Relaxed structures: SrCaPt4Sb4

Biaxial strain was applied to SrCaPt4Sb4 in the (001) plane. Positive strain is tensile. The atoms and the rest of the lattice relaxed, so that the only stress is the imposed one.

SrCaPt4Sb4 (P4mm), unstable to distortion according to a learned potential, relaxed in r2SCAN (VASP):
{"group": "P4mm", "cell": {"a": 4.68, "c": 10.534}, "sites": [["Ca", "1b", 0.5, 0.5, 0.2312], ["Pt", "1a", 0, 0, 0.3749], ["Pt", "1b", 0.5, 0.5, 0.6258], ["Pt", "2c", 0, 0.5, 0.0041], ["Sb", "1a", 0, 0, 0.1288], ["Sb", "1b", 0.5, 0.5, 0.8753], ["Sb", "2c", 0, 0.5, 0.4979], ["Sr", "1a", 0, 0, 0.76]]}

SrCaPt4Sb4 (P4mm), unstable to distortion according to a learned potential, relaxed in PBEsol (VASP):
{"group": "P4mm", "cell": {"a": 4.639, "c": 10.524}, "sites": [["Ca", "1b", 0.5, 0.5, 0.2307], ["Pt", "1a", 0, 0, 0.3734], ["Pt", "1b", 0.5, 0.5, 0.6276], ["Pt", "2c", 0, 0.5, 0.0038], ["Sb", "1a", 0, 0, 0.1289], ["Sb", "1b", 0.5, 0.5, 0.875], ["Sb", "2c", 0, 0.5, 0.4982], ["Sr", "1a", 0, 0, 0.7605]]}

SrCaPt4Sb4 (P4mm), unstable to distortion according to a learned potential, relaxed in OFR2 (VASP):
{"group": "P4mm", "cell": {"a": 4.655, "c": 10.482}, "sites": [["Ca", "1b", 0.5, 0.5, 0.231], ["Pt", "1a", 0, 0, 0.3745], ["Pt", "1b", 0.5, 0.5, 0.6263], ["Pt", "2c", 0, 0.5, 0.0041], ["Sb", "1a", 0, 0, 0.1288], ["Sb", "1b", 0.5, 0.5, 0.8752], ["Sb", "2c", 0, 0.5, 0.498], ["Sr", "1a", 0, 0, 0.7601]]}

SrCaPt4Sb4 (P4mm), +1.5% biaxial strain in the (001) plane, relaxed in r2SCAN (VASP):
{"group": "P4mm", "cell": {"a": 4.751, "c": 10.335}, "sites": [["Ca", "1b", 0.5, 0.5, 0.2326], ["Pt", "1a", 0, 0, 0.3783], ["Pt", "1b", 0.5, 0.5, 0.622], ["Pt", "2c", 0, 0.5, 0.0043], ["Sb", "1a", 0, 0, 0.1269], ["Sb", "1b", 0.5, 0.5, 0.8769], ["Sb", "2c", 0, 0.5, 0.4977], ["Sr", "1a", 0, 0, 0.7594]]}

SrCaPt4Sb4 (P4mm), +1.5% biaxial strain in the (001) plane, relaxed in PBEsol (VASP):
{"group": "P4mm", "cell": {"a": 4.708, "c": 10.324}, "sites": [["Ca", "1b", 0.5, 0.5, 0.2316], ["Pt", "1a", 0, 0, 0.3767], ["Pt", "1b", 0.5, 0.5, 0.6241], ["Pt", "2c", 0, 0.5, 0.0039], ["Sb", "1a", 0, 0, 0.1271], ["Sb", "1b", 0.5, 0.5, 0.8766], ["Sb", "2c", 0, 0.5, 0.4981], ["Sr", "1a", 0, 0, 0.76]]}

SrCaPt4Sb4 (P4mm), +1.5% biaxial strain in the (001) plane, relaxed in OFR2 (VASP):
{"group": "P4mm", "cell": {"a": 4.725, "c": 10.28}, "sites": [["Ca", "1b", 0.5, 0.5, 0.2321], ["Pt", "1a", 0, 0, 0.378], ["Pt", "1b", 0.5, 0.5, 0.6226], ["Pt", "2c", 0, 0.5, 0.0043], ["Sb", "1a", 0, 0, 0.1269], ["Sb", "1b", 0.5, 0.5, 0.8768], ["Sb", "2c", 0, 0.5, 0.4978], ["Sr", "1a", 0, 0, 0.7594]]}

SrCaPt4Sb4 (P4mm), +3% biaxial strain in the (001) plane, relaxed in r2SCAN (VASP):
{"group": "P4mm", "cell": {"a": 4.821, "c": 10.135}, "sites": [["Ca", "1b", 0.5, 0.5, 0.235], ["Pt", "1a", 0, 0, 0.3814], ["Pt", "1b", 0.5, 0.5, 0.6183], ["Pt", "2c", 0, 0.5, 0.0044], ["Sb", "1a", 0, 0, 0.1245], ["Sb", "1b", 0.5, 0.5, 0.8789], ["Sb", "2c", 0, 0.5, 0.4975], ["Sr", "1a", 0, 0, 0.758]]}

SrCaPt4Sb4 (P4mm), +3% biaxial strain in the (001) plane, relaxed in PBEsol (VASP):
{"group": "P4mm", "cell": {"a": 4.778, "c": 10.126}, "sites": [["Ca", "1b", 0.5, 0.5, 0.2336], ["Pt", "1a", 0, 0, 0.3799], ["Pt", "1b", 0.5, 0.5, 0.6204], ["Pt", "2c", 0, 0.5, 0.0041], ["Sb", "1a", 0, 0, 0.1249], ["Sb", "1b", 0.5, 0.5, 0.8785], ["Sb", "2c", 0, 0.5, 0.4979], ["Sr", "1a", 0, 0, 0.7589]]}

SrCaPt4Sb4 (P4mm), +3% biaxial strain in the (001) plane, relaxed in OFR2 (VASP):
{"group": "P4mm", "cell": {"a": 4.795, "c": 10.072}, "sites": [["Ca", "1b", 0.5, 0.5, 0.2347], ["Pt", "1a", 0, 0, 0.3812], ["Pt", "1b", 0.5, 0.5, 0.6187], ["Pt", "2c", 0, 0.5, 0.0044], ["Sb", "1a", 0, 0, 0.1244], ["Sb", "1b", 0.5, 0.5, 0.879], ["Sb", "2c", 0, 0.5, 0.4976], ["Sr", "1a", 0, 0, 0.758]]}

SrCaPt4Sb4 (P4mm), +4.5% biaxial strain in the (001) plane, relaxed in r2SCAN (VASP):
{"group": "P4mm", "cell": {"a": 4.892, "c": 9.942}, "sites": [["Ca", "1b", 0.5, 0.5, 0.2381], ["Pt", "1a", 0, 0, 0.3843], ["Pt", "1b", 0.5, 0.5, 0.6145], ["Pt", "2c", 0, 0.5, 0.0045], ["Sb", "1a", 0, 0, 0.1216], ["Sb", "1b", 0.5, 0.5, 0.8815], ["Sb", "2c", 0, 0.5, 0.4973], ["Sr", "1a", 0, 0, 0.7563]]}

SrCaPt4Sb4 (P4mm), +4.5% biaxial strain in the (001) plane, relaxed in PBEsol (VASP):
{"group": "P4mm", "cell": {"a": 4.848, "c": 9.923}, "sites": [["Ca", "1b", 0.5, 0.5, 0.2367], ["Pt", "1a", 0, 0, 0.383], ["Pt", "1b", 0.5, 0.5, 0.6166], ["Pt", "2c", 0, 0.5, 0.0042], ["Sb", "1a", 0, 0, 0.1221], ["Sb", "1b", 0.5, 0.5, 0.8809], ["Sb", "2c", 0, 0.5, 0.4976], ["Sr", "1a", 0, 0, 0.7571]]}

SrCaPt4Sb4 (P4mm), +4.5% biaxial strain in the (001) plane, relaxed in OFR2 (VASP):
{"group": "P4mm", "cell": {"a": 4.865, "c": 9.872}, "sites": [["Ca", "1b", 0.5, 0.5, 0.2381], ["Pt", "1a", 0, 0, 0.3842], ["Pt", "1b", 0.5, 0.5, 0.6148], ["Pt", "2c", 0, 0.5, 0.0046], ["Sb", "1a", 0, 0, 0.1215], ["Sb", "1b", 0.5, 0.5, 0.8815], ["Sb", "2c", 0, 0.5, 0.4973], ["Sr", "1a", 0, 0, 0.7562]]}

SrCaPt4Sb4 (P4mm), +4.5% biaxial strain in the (001) plane, other dimensions held, relaxed in r2SCAN (VASP):
{"group": "P4mm", "cell": {"a": 4.892, "c": 10.532}, "sites": [["Ca", "1b", 0.5, 0.5, 0.2248], ["Pt", "1a", 0, 0, 0.3819], ["Pt", "1b", 0.5, 0.5, 0.619], ["Pt", "2c", 0, 0.5, 0.0053], ["Sb", "1a", 0, 0, 0.1262], ["Sb", "1b", 0.5, 0.5, 0.8789], ["Sb", "2c", 0, 0.5, 0.498], ["Sr", "1a", 0, 0, 0.7627]]}

SrCaPt4Sb4 (P4mm), +4.5% biaxial strain in the (001) plane, other dimensions held, relaxed in PBEsol (VASP):
{"group": "P4mm", "cell": {"a": 4.848, "c": 10.524}, "sites": [["Ca", "1b", 0.5, 0.5, 0.2229], ["Pt", "1a", 0, 0, 0.3799], ["Pt", "1b", 0.5, 0.5, 0.6217], ["Pt", "2c", 0, 0.5, 0.0049], ["Sb", "1a", 0, 0, 0.1264], ["Sb", "1b", 0.5, 0.5, 0.8785], ["Sb", "2c", 0, 0.5, 0.4983], ["Sr", "1a", 0, 0, 0.7642]]}

SrCaPt4Sb4 (P4mm), +4.5% biaxial strain in the (001) plane, other dimensions held, relaxed in OFR2 (VASP):
{"group": "P4mm", "cell": {"a": 4.865, "c": 10.482}, "sites": [["Ca", "1b", 0.5, 0.5, 0.2233], ["Pt", "1a", 0, 0, 0.3815], ["Pt", "1b", 0.5, 0.5, 0.6199], ["Pt", "2c", 0, 0.5, 0.0054], ["Sb", "1a", 0, 0, 0.1263], ["Sb", "1b", 0.5, 0.5, 0.8788], ["Sb", "2c", 0, 0.5, 0.4981], ["Sr", "1a", 0, 0, 0.7631]]}
